Relaxed structures: Im-3m Li(100) on I4/mcm Co2B(110)

6 cells of Li(100) on 5 of Co2B(110), with [010] along [1-10]; the film is strained by +1.8% and +0.0% in the plane and −1.3% along its normal. The learned potential PET-MAD placed the film on the substrate, for up to three pairs of terminations. DFT then relaxed up to 6 Å on each side of the interface, with the rest of the substrate held and the rest of the film rigid, and the same atoms of each slab alone.

The interface (B40Co80Li42), relaxed in r2SCAN+rVV10:
162
Lattice="-5.9308 3.6217 0 -8.4946 -7.2435 0 0 0 38.4" pbc="T T F"
Co -8.871 -4.527 7.262
Co -10.731 -0.905 7.262
Co -6.66 -0.905 7.262
Co -2.588 -0.905 7.262
Co -4.448 2.716 7.262
B -7.942 -6.338 7.828
B -10.907 -4.527 7.828
B -6.836 -4.527 7.828
B -9.801 -2.716 7.828
B -5.73 -2.716 7.828
B -8.695 -0.905 7.828
B -4.624 -0.905 7.828
B -7.59 0.905 7.828
B -3.518 0.905 7.828
B -6.484 2.716 7.828
Co -11.837 -2.716 8.395
Co -7.766 -2.716 8.395
Co -3.694 -2.716 8.395
Co -5.554 0.905 8.395
Co -1.483 0.905 8.395
Co -7.872 -5.137 9.566
Co -9.87 -3.917 9.566
Co -5.799 -3.917 9.566
Co -9.732 -1.515 9.566
Co -5.661 -1.516 9.566
Co -7.659 -0.295 9.566
Co -3.588 -0.295 9.566
Co -7.52 2.106 9.566
Co -3.449 2.106 9.566
Co -5.447 3.326 9.566
Co -11.837 -2.716 10.736
Co -7.766 -2.716 10.736
Co -3.694 -2.716 10.736
Co -5.554 0.905 10.736
Co -1.483 0.905 10.736
B -7.942 -6.338 11.303
B -10.907 -4.527 11.303
B -6.836 -4.527 11.303
B -9.801 -2.716 11.303
B -5.73 -2.716 11.303
B -8.695 -0.905 11.303
B -4.624 -0.905 11.303
B -7.59 0.905 11.303
B -3.518 0.905 11.303
B -6.484 2.716 11.303
Co -8.871 -4.527 11.87
Co -10.731 -0.905 11.87
Co -6.66 -0.905 11.87
Co -2.588 -0.905 11.87
Co -4.448 2.716 11.87
Co -6.905 -5.728 13.04
Co -10.838 -3.326 13.04
Co -6.766 -3.326 13.04
Co -8.765 -2.106 13.04
Co -4.693 -2.106 13.04
Co -8.626 0.295 13.04
Co -4.555 0.295 13.04
Co -0.484 0.295 13.04
Co -6.553 1.516 13.04
Co -2.482 1.516 13.04
Co -8.871 -4.527 14.211
Co -10.731 -0.905 14.211
Co -6.66 -0.905 14.211
Co -2.588 -0.905 14.211
Co -4.448 2.716 14.211
B -7.942 -6.338 14.777
B -10.907 -4.527 14.777
B -6.836 -4.527 14.777
B -9.801 -2.716 14.777
B -5.73 -2.716 14.777
B -8.695 -0.905 14.777
B -4.624 -0.905 14.777
B -7.59 0.905 14.777
B -3.518 0.905 14.777
B -6.484 2.716 14.777
Co -11.837 -2.717 15.331
Co -7.765 -2.717 15.334
Co -3.694 -2.717 15.331
Co -5.554 0.905 15.331
Co -1.483 0.905 15.332
Co -7.872 -5.137 16.516
Co -9.868 -3.92 16.514
Co -5.799 -3.918 16.514
Co -9.731 -1.517 16.513
Co -5.661 -1.516 16.516
Co -7.656 -0.297 16.514
Co -3.587 -0.298 16.514
Co -7.52 2.105 16.514
Co -3.448 2.106 16.513
Co -5.445 3.326 16.513
Co -11.835 -2.715 17.652
Co -7.763 -2.718 17.665
Co -3.695 -2.72 17.652
Co -5.553 0.904 17.655
Co -1.482 0.904 17.656
B -7.944 -6.34 18.246
B -10.904 -4.532 18.245
B -6.834 -4.522 18.245
B -9.799 -2.72 18.237
B -5.734 -2.721 18.246
B -8.691 -0.907 18.236
B -4.624 -0.905 18.245
B -7.584 0.904 18.245
B -3.516 0.904 18.236
B -6.482 2.714 18.234
Co -12.938 -4.524 18.795
Co -8.87 -4.531 18.802
Co -10.729 -0.907 18.799
Co -6.656 -0.907 18.802
Co -2.59 -0.912 18.796
Co -6.898 -5.719 19.98
Co -10.826 -3.32 19.978
Co -6.764 -3.328 20.023
Co -8.761 -2.11 19.997
Co -4.698 -2.119 19.981
Co -8.627 0.279 19.98
Co -4.541 0.313 19.988
Co -0.494 0.273 19.989
Co -6.54 1.534 19.992
Co -2.494 1.494 19.994
Li -9.016 -4.777 21.217
Li -12.853 -4.374 21.201
Li -2.683 -1.057 21.203
Li -10.712 -0.926 21.247
Li -6.503 -0.662 21.221
Li -7.855 -2.669 22.213
Li -3.554 0.884 22.545
Li -6.479 2.698 22.546
Li -7.003 -5.407 22.624
Li -10.581 -3.341 22.621
Li -5.038 -2.186 22.623
Li -8.511 0.051 22.621
Li -9.589 -5.723 24.247
Li -5.946 0.241 24.269
Li -12.652 -4.041 24.523
Li -2.901 -1.419 24.522
Li -10.703 -0.942 24.476
Li -7.742 -2.756 24.696
Li -7.199 -5.157 26.079
Li -10.164 -3.346 26.079
Li -5.356 -2.139 26.079
Li -8.321 -0.328 26.079
Li -3.513 0.879 26.079
Li -6.478 2.69 26.079
Li -9.605 -5.759 27.743
Li -12.57 -3.949 27.743
Li -7.762 -2.741 27.743
Li -2.953 -1.534 27.743
Li -10.727 -0.93 27.743
Li -5.918 0.277 27.743
Li -7.2 -5.151 29.387
Li -10.165 -3.341 29.387
Li -5.357 -2.133 29.387
Li -8.322 -0.322 29.387
Li -3.514 0.885 29.387
Li -6.479 2.696 29.387
Li -9.606 -5.754 31.212
Li -12.572 -3.943 31.212
Li -7.763 -2.736 31.212
Li -2.955 -1.529 31.212
Li -10.729 -0.925 31.212
Li -5.92 0.282 31.212

The strained slab of Im-3m Li(100) alone (Li42), relaxed in r2SCAN+rVV10:
42
Lattice="-5.9308 3.6217 0 -8.4946 -7.2435 0 0 0 24" pbc="T T F"
Li -9.612 -5.75 6.866
Li -12.577 -3.939 6.866
Li -7.769 -2.732 6.866
Li -2.96 -1.525 6.866
Li -10.734 -0.921 6.866
Li -5.926 0.286 6.866
Li -7.206 -5.148 8.691
Li -10.171 -3.337 8.691
Li -5.362 -2.13 8.691
Li -8.328 -0.319 8.691
Li -3.519 0.889 8.691
Li -6.485 2.699 8.691
Li -9.609 -5.755 10.337
Li -12.575 -3.944 10.337
Li -7.766 -2.737 10.337
Li -2.958 -1.529 10.337
Li -10.732 -0.926 10.337
Li -5.923 0.282 10.337
Li -7.204 -5.153 12.002
Li -10.17 -3.342 12.002
Li -5.361 -2.135 12.002
Li -8.326 -0.324 12.002
Li -3.518 0.883 12.002
Li -6.483 2.694 12.002
Li -9.61 -5.755 13.665
Li -12.575 -3.944 13.665
Li -7.767 -2.737 13.665
Li -2.958 -1.53 13.665
Li -10.732 -0.926 13.665
Li -5.924 0.281 13.665
Li -7.205 -5.147 15.309
Li -10.171 -3.337 15.309
Li -5.362 -2.129 15.309
Li -8.327 -0.318 15.309
Li -3.519 0.889 15.309
Li -6.484 2.7 15.309
Li -9.612 -5.75 17.134
Li -12.577 -3.939 17.134
Li -7.769 -2.732 17.134
Li -2.96 -1.525 17.134
Li -10.734 -0.921 17.134
Li -5.925 0.286 17.134

The interface (B40Co80Li42), relaxed in r2SCAN+rVV10:
162
Lattice="-5.9308 3.6217 0 -8.4946 -7.2435 0 0 0 38.4" pbc="T T F"
Co -7.872 -5.137 7.229
Co -9.87 -3.917 7.229
Co -5.799 -3.917 7.229
Co -9.732 -1.515 7.229
Co -5.661 -1.516 7.229
Co -7.659 -0.295 7.229
Co -3.588 -0.295 7.229
Co -7.52 2.106 7.229
Co -3.449 2.106 7.229
Co -5.447 3.326 7.229
Co -11.837 -2.716 8.4
Co -7.766 -2.716 8.4
Co -3.694 -2.716 8.4
Co -5.554 0.905 8.4
Co -1.483 0.905 8.4
B -7.942 -6.338 8.967
B -10.907 -4.527 8.967
B -6.836 -4.527 8.967
B -9.801 -2.716 8.967
B -5.73 -2.716 8.967
B -8.695 -0.905 8.967
B -4.624 -0.905 8.967
B -7.59 0.905 8.967
B -3.518 0.905 8.967
B -6.484 2.716 8.967
Co -8.871 -4.527 9.533
Co -10.731 -0.905 9.533
Co -6.66 -0.905 9.533
Co -2.588 -0.905 9.533
Co -4.448 2.716 9.533
Co -6.905 -5.728 10.704
Co -10.838 -3.326 10.704
Co -6.766 -3.326 10.704
Co -8.765 -2.106 10.704
Co -4.693 -2.106 10.704
Co -8.626 0.295 10.704
Co -4.555 0.295 10.704
Co -0.484 0.295 10.704
Co -6.553 1.516 10.704
Co -2.482 1.516 10.704
Co -8.871 -4.527 11.875
Co -10.731 -0.905 11.875
Co -6.66 -0.905 11.875
Co -2.588 -0.905 11.875
Co -4.448 2.716 11.875
B -7.942 -6.338 12.441
B -10.907 -4.527 12.441
B -6.836 -4.527 12.441
B -9.801 -2.716 12.441
B -5.73 -2.716 12.441
B -8.695 -0.905 12.441
B -4.624 -0.905 12.441
B -7.59 0.905 12.441
B -3.518 0.905 12.441
B -6.484 2.716 12.441
Co -11.837 -2.716 13.008
Co -7.766 -2.716 13.008
Co -3.694 -2.716 13.008
Co -5.554 0.905 13.008
Co -1.483 0.905 13.008
Co -7.872 -5.137 14.179
Co -9.87 -3.917 14.179
Co -5.799 -3.917 14.179
Co -9.732 -1.515 14.179
Co -5.661 -1.516 14.179
Co -7.659 -0.295 14.179
Co -3.588 -0.295 14.179
Co -7.52 2.106 14.179
Co -3.449 2.106 14.179
Co -5.447 3.326 14.179
Co -7.762 -2.711 15.348
Co -3.697 -2.722 15.348
Co -1.482 0.905 15.344
Co -11.836 -2.716 15.352
Co -5.554 0.905 15.352
B -7.94 -6.341 15.907
B -10.91 -4.527 15.907
B -6.831 -4.522 15.913
B -9.799 -2.71 15.912
B -5.73 -2.717 15.914
B -8.695 -0.905 15.915
B -4.628 -0.91 15.912
B -7.592 0.898 15.913
B -3.52 0.908 15.907
B -6.481 2.716 15.907
Co -8.868 -4.523 16.47
Co -10.732 -0.906 16.497
Co -6.659 -0.905 16.497
Co -2.591 -0.91 16.47
Co -4.448 2.716 16.496
Co -6.903 -5.731 17.645
Co -10.84 -3.325 17.645
Co -8.765 -2.103 17.648
Co -4.697 -2.107 17.649
Co -4.556 0.298 17.646
Co -0.472 0.288 17.63
Co -6.55 1.513 17.644
Co -2.49 1.521 17.63
Co -6.759 -3.327 17.651
Co -8.623 0.289 17.651
Co -8.866 -4.514 18.779
Co -10.744 -0.928 18.85
Co -6.649 -0.882 18.85
Co -2.598 -0.916 18.779
Co -4.446 2.715 18.861
B -7.933 -6.265 19.411
B -6.894 -4.559 19.401
B -10.848 -4.493 19.407
B -9.797 -2.774 19.394
B -5.724 -2.706 19.421
B -8.702 -0.916 19.422
B -4.571 -0.882 19.396
B -3.521 0.838 19.41
B -7.588 0.973 19.4
B -6.546 2.675 19.408
Co -1.478 0.903 19.773
Co -11.845 -2.73 19.93
Co -7.744 -2.694 19.872
Co -3.707 -2.744 19.872
Co -5.544 0.918 19.929
Li -11.779 -5.229 21.295
Li -8.837 -4.601 21.345
Li -5.949 -4.008 21.283
Li -9.723 -1.745 21.305
Li -5.472 -1.421 21.298
Li -2.542 -0.881 21.345
Li -7.655 -0.109 21.288
Li -5.569 3.396 21.275
Li -11.918 -2.828 22.701
Li -5.481 1.026 22.694
Li -3.974 -3.214 22.93
Li -7.442 -2.24 22.934
Li -8.575 -7.19 24.23
Li -11.363 -5.479 24.244
Li -6.552 -4.299 24.498
Li -9.692 -2.406 24.486
Li -4.831 -1.129 24.484
Li -7.656 0.566 24.495
Li -9.029 -4.833 26.133
Li -11.995 -3.022 26.133
Li -7.186 -1.815 26.133
Li -2.378 -0.607 26.133
Li -10.151 -0.004 26.133
Li -5.343 1.203 26.133
Li -11.435 -5.435 27.796
Li -6.626 -4.228 27.796
Li -14.4 -3.624 27.796
Li -9.592 -2.417 27.796
Li -4.783 -1.21 27.796
Li -7.749 0.601 27.796
Li -9.03 -4.827 29.441
Li -11.995 -3.016 29.441
Li -7.187 -1.809 29.441
Li -2.379 -0.602 29.441
Li -10.152 0.002 29.441
Li -5.344 1.209 29.441
Li -11.437 -5.43 31.266
Li -6.628 -4.223 31.266
Li -14.402 -3.619 31.266
Li -9.593 -2.412 31.266
Li -4.785 -1.204 31.266
Li -7.75 0.606 31.266
